Relaxed point defects in Lu2Te3 (Fddd)

Each is one defect in a periodic cell, named by the atoms that it adds and removes. Nearby atoms may have rearranged, and its site needn't be the most stable one. Unless it was free, the lattice is the bulk crystal's, which may come from another functional.

One interstitial H atom (HLu24Te36, charge +1), relaxed in r2SCAN+rVV10:
61
Lattice="0 -12.0128 0 0 -6.0064 12.7288 -12.7549 -6.0064 0" pbc="T T T"
Lu -11.699 -16.523 0.93
Te -11.708 -13.52 1.04
Te -3.21 -13.502 1.045
Lu -7.44 -10.507 1.041
Te -11.692 -7.512 1.032
Te -3.19 -7.511 1.042
Lu -3.216 -4.502 1.023
Te -7.457 -13.525 1.062
Te -7.465 -7.494 1.055
Lu -5.316 -7.54 3.149
Te -9.491 -16.512 3.16
H -7.727 -16.517 3.163
Lu -5.318 -13.48 3.167
Lu -1.073 -13.522 3.151
Lu -9.594 -13.428 3.157
Te -9.611 -10.507 3.161
Te -5.294 -10.51 3.165
Te -0.95 -10.513 3.161
Lu -9.595 -7.586 3.157
Lu -1.072 -7.507 3.169
Te -5.418 -4.506 3.158
Te -1.096 -4.507 3.162
Te -11.703 -19.516 5.279
Te -11.689 -13.512 5.285
Te -7.469 -13.523 5.265
Te -3.192 -13.509 5.275
Lu -7.443 -10.508 5.285
Te -7.46 -7.492 5.255
Te -3.208 -7.517 5.276
Lu -3.22 -4.504 5.3
Lu -11.7 -16.515 5.397
Lu -9.571 -19.525 7.421
Te -9.549 -16.507 7.433
Te -5.354 -16.529 7.409
Lu -5.334 -13.519 7.414
Te -9.582 -10.522 7.4
Te -5.313 -10.505 7.395
Te -1.09 -10.519 7.428
Lu -1.077 -7.497 7.421
Te -1.076 -4.489 7.407
Te -11.726 -19.519 9.527
Te -7.422 -19.521 9.527
Lu -11.697 -16.516 9.541
Lu -3.218 -16.515 9.512
Te -11.682 -13.513 9.53
Te -7.48 -13.515 9.526
Te -3.181 -13.515 9.523
Lu -11.698 -10.509 9.516
Lu -7.443 -10.512 9.501
Lu -3.221 -10.513 9.543
Te -3.23 -7.508 9.523
Lu -7.442 -16.517 9.56
Lu -9.573 -19.517 11.631
Te -1.088 -16.505 11.628
Lu -5.33 -13.508 11.633
Te -9.549 -10.523 11.625
Te -5.355 -10.496 11.649
Te -1.076 -10.522 11.644
Lu -1.083 -7.513 11.629
Te -9.585 -16.507 11.658
Te -5.308 -16.524 11.661

One interstitial H atom (HLu24Te36, charge -1), loosely relaxed in r2SCAN+rVV10:
61
Lattice="0 -12.0128 0 0 -6.0064 12.7288 -12.7549 -6.0064 0" pbc="T T T"
Te -7.51 -7.326 0.871
Lu -11.662 -16.558 1.096
Te -11.709 -13.544 1.067
Te -3.171 -13.534 1.065
Te -7.452 -13.406 1.068
Te -11.656 -7.542 1.089
Te -3.274 -7.537 1.099
Lu -3.223 -4.532 1.097
Lu -7.471 -10.335 1.308
Te -9.503 -16.56 3.189
Lu -9.566 -13.577 3.191
Lu -5.33 -13.579 3.177
Lu -1.031 -13.553 3.188
Te -9.814 -10.596 3.207
Te -5.086 -10.595 3.164
Te -1.09 -10.549 3.183
H -7.448 -8.954 3.165
Lu -9.341 -7.652 3.22
Lu -5.556 -7.651 3.158
Lu -1.107 -7.544 3.188
Te -5.395 -4.55 3.181
Te -1.053 -4.541 3.191
Lu -7.431 -10.335 5.06
Te -11.628 -19.553 5.277
Lu -11.674 -16.547 5.271
Te -11.721 -13.534 5.31
Te -3.186 -13.542 5.299
Te -7.447 -13.403 5.301
Te -3.243 -7.541 5.284
Lu -3.235 -4.54 5.274
Te -7.387 -7.326 5.503
Te -9.583 -16.485 7.447
Te -5.329 -16.506 7.45
Lu -5.323 -13.487 7.425
Te -9.547 -10.494 7.381
Te -5.335 -10.476 7.381
Te -1.054 -10.536 7.422
Lu -1.114 -7.521 7.43
Te -1.099 -4.503 7.422
Lu -9.593 -19.508 7.487
Te -11.668 -13.509 9.521
Te -7.487 -13.496 9.508
Te -3.141 -13.502 9.521
Lu -11.688 -10.509 9.511
Lu -7.446 -10.489 9.508
Lu -3.208 -10.496 9.512
Te -11.756 -19.515 9.57
Te -7.409 -19.499 9.582
Lu -11.689 -16.507 9.576
Lu -7.456 -16.496 9.591
Lu -3.214 -16.51 9.585
Te -3.233 -7.499 9.575
Lu -5.304 -13.502 11.61
Te -9.575 -10.498 11.645
Te -5.313 -10.48 11.644
Lu -9.575 -19.489 11.669
Te -9.567 -16.483 11.714
Te -5.353 -16.503 11.719
Te -1.043 -16.514 11.672
Te -1.091 -10.531 11.671
Lu -1.033 -7.516 11.666

One interstitial H atom (HLu24Te36, atomic moments summing to 0.5 μB), loosely relaxed in r2SCAN+rVV10:
61
Lattice="0 -12.0128 0 0 -6.0064 12.7288 -12.7549 -6.0064 0" pbc="T T T"
Lu -11.691 -16.524 1.021
Te -11.702 -13.514 1.031
Te -7.452 -13.534 1.047
Te -3.21 -13.498 1.035
Te -11.694 -7.519 1.03
Te -7.468 -7.492 1.04
Te -3.194 -7.508 1.028
Lu -7.452 -10.511 1.071
Lu -3.221 -4.499 1.055
Lu -5.317 -7.539 3.145
Te -9.46 -16.52 3.163
H -7.6 -16.506 3.161
Lu -9.592 -13.452 3.156
Lu -5.316 -13.473 3.173
Lu -1.075 -13.515 3.159
Te -9.641 -10.51 3.165
Te -5.273 -10.505 3.166
Te -1.06 -10.511 3.163
Lu -9.596 -7.565 3.17
Lu -1.074 -7.509 3.168
Te -5.447 -4.497 3.163
Te -1.06 -4.505 3.165
Te -11.704 -19.528 5.298
Lu -11.688 -16.516 5.301
Te -11.693 -13.509 5.293
Te -7.467 -13.525 5.284
Te -3.197 -13.51 5.296
Lu -7.451 -10.502 5.257
Te -7.449 -7.482 5.277
Te -3.215 -7.518 5.288
Lu -3.222 -4.509 5.266
Lu -9.567 -19.519 7.425
Te -9.568 -16.499 7.412
Te -5.336 -16.533 7.405
Lu -5.341 -13.518 7.424
Te -9.587 -10.522 7.387
Te -5.326 -10.499 7.388
Te -1.073 -10.525 7.394
Lu -1.078 -7.504 7.418
Te -1.082 -4.49 7.39
Te -11.74 -19.52 9.523
Te -7.405 -19.522 9.525
Lu -11.705 -16.518 9.531
Lu -7.451 -16.519 9.547
Lu -3.206 -16.519 9.525
Te -11.669 -13.513 9.521
Te -7.501 -13.517 9.529
Te -3.173 -13.518 9.525
Lu -11.707 -10.507 9.513
Lu -7.453 -10.512 9.51
Lu -3.206 -10.517 9.522
Te -3.236 -7.512 9.52
Lu -9.574 -19.517 11.626
Lu -5.337 -13.511 11.631
Te -9.574 -10.526 11.639
Te -5.333 -10.494 11.644
Lu -1.077 -7.511 11.627
Te -9.586 -16.502 11.666
Te -5.323 -16.529 11.667
Te -1.071 -16.505 11.651
Te -1.085 -10.521 11.655
